Relaxed structures: Im-3m Ta(111) on P-3m1 La2O2S(0001)

3 cells of Ta(111) on 4 of La2O2S(0001), with [11-2] along [11-20]; the film is strained by +0.2% and +0.2% in the plane and −0.1% along its normal. The learned potential PET-MAD placed the film on the substrate, for up to three pairs of terminations. DFT then relaxed up to 6 Å on each side of the interface, with the rest of the substrate held and the rest of the film rigid, and the same atoms of each slab alone.

The interface (La24O24S12Ta39), relaxed in r2SCAN+rVV10:
99
Lattice="8.0848 0 0 -4.0424 7.0017 0 0 0 44.8" pbc="T T F"
O -0.005 2.33 6.519
O 4.037 2.33 6.519
O -2.026 5.831 6.519
O 2.016 5.831 6.519
La 2.015 1.164 7.087
La 6.057 1.164 7.087
La -0.006 4.665 7.087
La 4.036 4.665 7.087
S 4.037 0.001 9.055
S 8.08 0.001 9.055
S 2.016 3.501 9.055
S 6.059 3.501 9.055
La -0.007 2.331 11.012
La 4.035 2.331 11.012
La -2.028 5.832 11.012
La 2.014 5.832 11.012
O 2.021 1.167 11.644
O 6.064 1.167 11.644
O 0 4.668 11.644
O 4.042 4.668 11.644
O 0 2.334 13.424
O 4.042 2.334 13.424
O -2.021 5.835 13.424
O 2.021 5.835 13.424
La 2.021 1.167 14.059
La 6.064 1.167 14.059
La 0 4.668 14.059
La 4.042 4.668 14.059
S 0 0 16
S 4.042 0 16
S -2.021 3.501 16
S 2.021 3.501 16
La 0 2.334 17.941
La 4.042 2.334 17.941
La -2.021 5.835 17.941
La 2.021 5.835 17.941
O 2.021 1.167 18.575
O 6.064 1.167 18.575
O 0 4.668 18.575
O 4.042 4.668 18.575
O 0 2.334 20.356
O 4.042 2.334 20.356
O -2.021 5.835 20.356
O 2.021 5.835 20.356
La 2.018 1.162 20.991
La 6.068 1.167 20.991
La -0.001 4.668 20.989
La 4.038 4.673 20.991
S -2.014 3.544 22.915
S 1.975 3.485 22.919
S 0.036 6.969 22.914
S 4.039 6.999 22.995
La 4.039 2.329 24.782
La -0.281 2.321 24.926
La 2.174 5.589 24.943
La -1.887 6.074 24.929
O 5.822 0.917 25.438
O 1.925 1.483 25.426
O 4.375 4.579 25.43
O -0.002 4.67 25.648
Ta 5.549 0.421 27.383
Ta 1.615 1.957 27.368
Ta 4.933 4.599 27.375
Ta -0.02 4.65 27.711
Ta 4.043 6.997 28.287
Ta 4.024 2.342 28.427
Ta -1.276 2.403 29.019
Ta 2.583 4.703 28.998
Ta -1.317 6.897 28.998
Ta 5.411 0.042 30.088
Ta 1.362 2.354 30.101
Ta -2.691 4.686 30.106
Ta 0.002 0.03 31.035
Ta 0.018 4.691 30.959
Ta 4.063 2.343 31.089
Ta -1.303 2.407 31.938
Ta 2.683 4.699 31.941
Ta -1.331 6.988 31.945
Ta 5.4 0.02 32.895
Ta 1.358 2.354 32.895
Ta -2.685 4.688 32.895
Ta 0.01 0.021 33.849
Ta 4.052 2.355 33.849
Ta 0.01 4.689 33.849
Ta 2.705 0.021 34.807
Ta -1.337 2.355 34.807
Ta 2.705 4.689 34.807
Ta 5.401 0.023 35.707
Ta 1.359 2.357 35.707
Ta -2.684 4.691 35.707
Ta 0.012 0.022 36.818
Ta 4.054 2.356 36.818
Ta 0.012 4.689 36.818
Ta 2.705 0.022 37.555
Ta -1.338 2.355 37.555
Ta 2.705 4.689 37.555
Ta 5.397 0.025 38.3
Ta 1.354 2.359 38.3
Ta -2.688 4.693 38.3

The strained slab of Im-3m Ta(111) alone (Ta39), relaxed in r2SCAN+rVV10:
39
Lattice="8.0848 0 0 -4.0424 7.0017 0 0 0 24" pbc="T T F"
Ta 1.337 2.326 6.633
Ta 5.379 4.659 6.633
Ta 1.337 6.993 6.633
Ta 4.024 2.314 7.358
Ta -0.018 4.648 7.358
Ta 4.024 6.981 7.358
Ta 6.71 2.299 8.12
Ta 2.668 4.633 8.12
Ta -1.374 6.966 8.12
Ta 1.331 2.317 9.215
Ta 5.373 4.651 9.215
Ta 1.331 6.985 9.215
Ta 4.027 2.32 10.126
Ta -0.015 4.654 10.126
Ta 4.027 6.988 10.126
Ta 2.687 0 11.042
Ta 6.73 2.333 11.042
Ta 2.687 4.667 11.042
Ta 5.385 0.005 11.994
Ta 1.343 2.339 11.994
Ta 5.385 4.673 11.994
Ta 8.08 0.005 12.948
Ta 4.037 2.339 12.948
Ta -0.005 4.673 12.948
Ta 2.69 0.005 13.906
Ta 6.732 2.339 13.906
Ta 2.69 4.673 13.906
Ta 5.386 0.007 14.806
Ta 1.343 2.341 14.806
Ta -2.699 4.675 14.806
Ta -0.003 0.006 15.916
Ta 4.039 2.34 15.916
Ta -0.003 4.674 15.916
Ta 2.69 0.006 16.654
Ta 6.732 2.34 16.654
Ta 2.69 4.674 16.654
Ta 5.382 0.01 17.398
Ta 1.339 2.344 17.398
Ta 5.382 4.678 17.398
